Relaxed structures from a DFT study of these cases:
- As in place of one Rh atom in the top plane of the stepped Rh(211) surface
- As in place of one Rh atom 0.7 Å below the stepped Rh(211) surface
- As in place of one Rh atom 2.2 Å below the stepped Rh(211) surface
- As in place of one Rh atom 4.5 Å below the stepped Rh(211) surface

They can include metastable forms, forms that only their symmetry keeps from distorting, and reference structures, such as a clean host or a free molecule. Many lattices were held, and may come from another functional. Learned potentials proposed many of the starting structures, and made any amorphous part.

A slab (1 As and 55 Rh atoms), relaxed in rev-vdW-DF2 with the first 16 atoms held:
56
Lattice="8.5123 0 0 -1.7025 8.3403 0 0 0 23.6" pbc="T T F"
Rh 4.256 1.738 5.5
Rh 5.959 3.823 5.5
Rh -0.851 5.908 5.5
Rh 0.851 7.993 5.5
Rh 6.81 1.39 6.277
Rh 0 3.475 6.277
Rh 1.702 5.56 6.277
Rh 3.405 7.645 6.277
Rh 0.851 1.042 7.054
Rh 2.554 3.128 7.054
Rh 4.256 5.213 7.054
Rh 5.959 7.298 7.054
Rh 3.405 0.695 7.831
Rh 5.107 2.78 7.831
Rh 6.81 4.865 7.831
Rh 0 6.95 7.831
Rh 5.979 0.336 8.58
Rh 7.677 2.415 8.58
Rh 0.869 4.504 8.576
Rh 2.571 6.588 8.576
Rh 1.716 2.072 9.377
Rh 3.417 4.16 9.38
Rh 5.123 6.244 9.377
Rh -1.692 8.332 9.382
Rh 4.266 1.729 10.14
Rh 5.969 3.815 10.14
Rh -0.845 5.902 10.141
Rh 0.859 7.988 10.141
Rh 6.811 1.389 10.907
Rh 0.013 3.48 10.881
Rh 1.702 5.56 10.907
Rh 3.402 7.632 10.881
Rh 0.847 1.043 11.702
Rh 2.551 3.128 11.694
Rh 4.256 5.216 11.694
Rh 5.957 7.302 11.702
Rh 3.4 0.7 12.449
Rh 5.099 2.787 12.448
Rh 6.804 4.869 12.449
Rh -0.002 6.952 12.453
Rh 5.975 0.329 13.217
Rh 7.682 2.42 13.217
Rh 0.861 4.497 13.216
Rh 2.576 6.598 13.216
Rh 1.719 2.077 14.049
Rh 5.119 6.241 14.049
Rh 3.42 4.158 14.067
Rh -1.686 8.327 14.08
Rh 4.25 1.746 14.737
Rh 5.949 3.827 14.737
Rh -0.855 5.891 14.736
Rh 0.866 7.999 14.736
As 6.783 1.412 15.41
Rh 1.668 5.588 15.447
Rh -0.006 3.523 15.469
Rh 3.357 7.641 15.469

A slab (1 As and 55 Rh atoms), relaxed in rev-vdW-DF2 with the first 16 atoms held:
56
Lattice="8.5123 0 0 -1.7025 8.3403 0 0 0 23.6" pbc="T T F"
Rh 4.256 1.738 5.5
Rh 5.959 3.823 5.5
Rh -0.851 5.908 5.5
Rh 0.851 7.993 5.5
Rh 6.81 1.39 6.277
Rh 0 3.475 6.277
Rh 1.702 5.56 6.277
Rh 3.405 7.645 6.277
Rh 0.851 1.042 7.054
Rh 2.554 3.128 7.054
Rh 4.256 5.213 7.054
Rh 5.959 7.298 7.054
Rh 3.405 0.695 7.831
Rh 5.107 2.78 7.831
Rh 6.81 4.865 7.831
Rh 0 6.95 7.831
Rh 5.973 0.336 8.582
Rh 7.681 2.416 8.575
Rh 0.87 4.502 8.578
Rh 2.574 6.586 8.575
Rh 1.714 2.074 9.379
Rh 3.418 4.161 9.379
Rh 5.115 6.249 9.377
Rh -1.695 8.334 9.377
Rh 5.971 3.824 10.125
Rh -0.848 5.905 10.144
Rh 0.853 7.98 10.125
Rh 4.261 1.733 10.152
Rh 6.814 1.389 10.901
Rh 0.002 3.476 10.901
Rh 1.702 5.558 10.901
Rh 3.407 7.642 10.901
Rh 0.853 1.042 11.698
Rh 2.552 3.129 11.704
Rh 4.256 5.211 11.698
Rh 5.967 7.291 11.696
Rh 6.798 4.869 12.44
Rh -0.006 6.961 12.44
Rh 3.407 0.701 12.477
Rh 5.102 2.777 12.477
Rh 5.987 0.324 13.192
Rh 7.682 2.424 13.213
Rh 0.86 4.511 13.224
Rh 2.566 6.584 13.214
Rh 1.697 2.073 14.069
Rh 3.415 4.178 14.069
Rh 5.113 6.257 14.066
Rh 6.809 8.334 14.066
As 4.212 1.774 14.74
Rh 5.996 3.869 14.748
Rh -0.857 5.912 14.745
Rh 0.813 7.946 14.747
Rh 6.695 1.451 15.435
Rh 3.322 7.747 15.435
Rh -0.035 3.508 15.464
Rh 1.664 5.588 15.464

A slab (1 As and 55 Rh atoms), relaxed in rev-vdW-DF2 with the first 16 atoms held:
56
Lattice="8.5123 0 0 -1.7025 8.3403 0 0 0 23.6" pbc="T T F"
Rh 4.256 1.738 5.5
Rh 5.959 3.823 5.5
Rh -0.851 5.908 5.5
Rh 0.851 7.993 5.5
Rh 6.81 1.39 6.277
Rh 0 3.475 6.277
Rh 1.702 5.56 6.277
Rh 3.405 7.645 6.277
Rh 0.851 1.042 7.054
Rh 2.554 3.128 7.054
Rh 4.256 5.213 7.054
Rh 5.959 7.298 7.054
Rh 3.405 0.695 7.831
Rh 5.107 2.78 7.831
Rh 6.81 4.865 7.831
Rh 0 6.95 7.831
Rh 5.979 0.331 8.577
Rh 7.678 2.418 8.573
Rh 0.868 4.504 8.579
Rh 2.572 6.589 8.573
Rh 1.715 2.073 9.378
Rh 3.42 4.161 9.378
Rh 5.121 6.25 9.379
Rh -1.695 8.327 9.379
Rh 4.27 1.726 10.143
Rh 5.969 3.819 10.139
Rh -0.841 5.9 10.14
Rh 0.856 7.983 10.139
Rh 6.826 1.397 10.897
Rh 0.011 3.477 10.898
Rh 1.703 5.549 10.898
Rh 3.401 7.628 10.898
Rh 0.847 1.039 11.694
Rh 2.555 3.127 11.697
Rh 4.259 5.217 11.694
Rh 5.949 7.306 11.739
Rh 6.806 4.868 12.446
Rh -0.004 6.953 12.446
Rh 3.396 0.702 12.451
Rh 5.099 2.787 12.451
As 5.944 0.361 13.23
Rh 7.695 2.429 13.213
Rh 0.871 4.501 13.224
Rh 2.564 6.57 13.213
Rh 1.719 2.068 14.066
Rh 3.425 4.158 14.066
Rh 5.134 6.207 14.082
Rh -1.65 8.324 14.082
Rh 5.971 3.806 14.744
Rh -0.834 5.894 14.732
Rh 0.87 7.984 14.744
Rh 4.239 1.752 14.753
Rh 6.781 1.394 15.407
Rh 3.396 7.674 15.406
Rh -0.024 3.483 15.456
Rh 1.69 5.582 15.456

A slab (1 As and 55 Rh atoms), relaxed in rev-vdW-DF2 with the first 16 atoms held:
56
Lattice="8.5123 0 0 -1.7025 8.3403 0 0 0 23.6" pbc="T T F"
Rh 4.256 1.738 5.5
Rh 5.959 3.823 5.5
Rh -0.851 5.908 5.5
Rh 0.851 7.993 5.5
Rh 6.81 1.39 6.277
Rh 0 3.475 6.277
Rh 1.702 5.56 6.277
Rh 3.405 7.645 6.277
Rh 0.851 1.042 7.054
Rh 2.554 3.128 7.054
Rh 4.256 5.213 7.054
Rh 5.959 7.298 7.054
Rh 3.405 0.695 7.831
Rh 5.107 2.78 7.831
Rh 6.81 4.865 7.831
Rh 0 6.95 7.831
Rh 5.981 0.331 8.586
Rh 7.681 2.414 8.586
Rh 0.869 4.505 8.575
Rh 2.57 6.588 8.575
Rh 1.71 2.08 9.382
Rh 3.413 4.163 9.385
Rh 5.114 6.249 9.382
Rh -1.688 8.328 9.376
Rh -0.846 5.905 10.141
Rh 0.855 7.988 10.142
Rh 4.26 1.731 10.152
Rh 5.966 3.82 10.152
As 6.807 1.392 10.89
Rh 0.024 3.5 10.911
Rh 1.703 5.56 10.91
Rh 3.385 7.616 10.911
Rh 0.853 1.045 11.704
Rh 2.553 3.132 11.71
Rh 4.251 5.212 11.71
Rh 5.956 7.295 11.704
Rh 3.401 0.704 12.461
Rh 5.081 2.802 12.48
Rh 6.8 4.867 12.461
Rh -0.013 6.961 12.453
Rh 5.968 0.353 13.224
Rh 7.657 2.422 13.224
Rh 0.864 4.511 13.229
Rh 2.562 6.591 13.229
Rh 0 0 14.068
Rh 1.713 2.076 14.07
Rh 3.406 4.169 14.079
Rh 5.118 6.247 14.07
Rh -0.851 5.911 14.741
Rh 0.848 7.992 14.741
Rh 4.251 1.739 14.762
Rh 5.956 3.827 14.762
Rh 6.768 1.424 15.466
Rh -0.029 3.516 15.46
Rh 1.668 5.589 15.468
Rh 3.359 7.666 15.46
